Relaxed structures: Tl2Te5

In Tl2Te5, every Tl atom was replaced by Al, Ga or In. Each began in the structure of Tl2Te5, and the atoms and the lattice relaxed within its symmetry.

Tl2Te5 (C2/m), relaxed in PBEsol (GPAW) (doubtful):
{"group": "C2/m", "cell": {"a": 10.913, "b": 8.502, "c": 5.412, "beta": 114.35}, "sites": [["Te", "2a", 0, 0, 0], ["Te", "8j", 0.1087, 0.2594, 0.7752], ["Tl", "4i", 0.2034, 0.5, 0.374]]}

Al2Te5 (C2/m), unstable to distortion according to a learned potential, relaxed in PBEsol (GPAW) (doubtful):
{"group": "C2/m", "cell": {"a": 10.822, "b": 7.854, "c": 5.191, "beta": 107.72}, "sites": [["Al", "4i", 0.2115, 0, 0.4696], ["Te", "2a", 0, 0, 0], ["Te", "8j", 0.1362, 0.2712, 0.7259]]}

Al2Te5 (C2/m), unstable to distortion according to a learned potential, relaxed in r2SCAN (VASP):
{"group": "C2/m", "cell": {"a": 10.99, "b": 7.937, "c": 5.36, "beta": 108.85}, "sites": [["Al", "4i", 0.2103, 0, 0.4571], ["Te", "2a", 0, 0, 0], ["Te", "8j", 0.1409, 0.266, 0.7181]]}

Ga2Te5 (C2/m), relaxed in PBEsol (GPAW):
{"group": "C2/m", "cell": {"a": 11.045, "b": 7.894, "c": 4.898, "beta": 106.61}, "sites": [["Ga", "4i", 0.2156, 0, 0.4899], ["Te", "2a", 0, 0, 0], ["Te", "8j", 0.1287, 0.2768, 0.7405]]}

Ga2Te5 (C2/m), relaxed in r2SCAN (VASP):
{"group": "C2/m", "cell": {"a": 11.023, "b": 7.98, "c": 5.119, "beta": 106.63}, "sites": [["Ga", "4i", 0.2137, 0, 0.4761], ["Te", "2a", 0, 0, 0], ["Te", "8j", 0.1312, 0.2709, 0.7353]]}

In2Te5 (C2/m), relaxed in PBEsol (GPAW):
{"group": "C2/m", "cell": {"a": 11.331, "b": 8.347, "c": 4.776, "beta": 107.74}, "sites": [["In", "4i", 0.2373, 0, 0.5409], ["Te", "2a", 0, 0, 0], ["Te", "8j", 0.1204, 0.2764, 0.7596]]}

In2Te5 (C2/m), relaxed in r2SCAN (VASP) (doubtful: it relaxed to a cell whose proportions differ from the given one's by over 8%):
{"group": "C2/m", "cell": {"a": 11.165, "b": 8.425, "c": 5.247, "beta": 107.73}, "sites": [["In", "4i", 0.229, 0, 0.4962], ["Te", "2a", 0, 0, 0], ["Te", "8j", 0.1255, 0.2662, 0.7452]]}

Al2Te5 (C2/m), held on the lattice of Tl2Te5, relaxed in PBEsol (GPAW):
{"group": "C2/m", "cell": {"a": 10.914, "b": 8.502, "c": 5.413, "beta": 114.36}, "sites": [["Al", "4i", 0.2238, 0, 0.4624], ["Te", "2a", 0, 0, 0], ["Te", "8j", 0.143, 0.2601, 0.7091]]}

Al2Te5 (C2/m), held on the lattice of Tl2Te5, relaxed in r2SCAN (VASP):
{"group": "C2/m", "cell": {"a": 11.288, "b": 8.909, "c": 5.622, "beta": 115.86}, "sites": [["Al", "4i", 0.2159, 0, 0.4429], ["Te", "2a", 0, 0, 0], ["Te", "8j", 0.138, 0.2648, 0.6694]]}
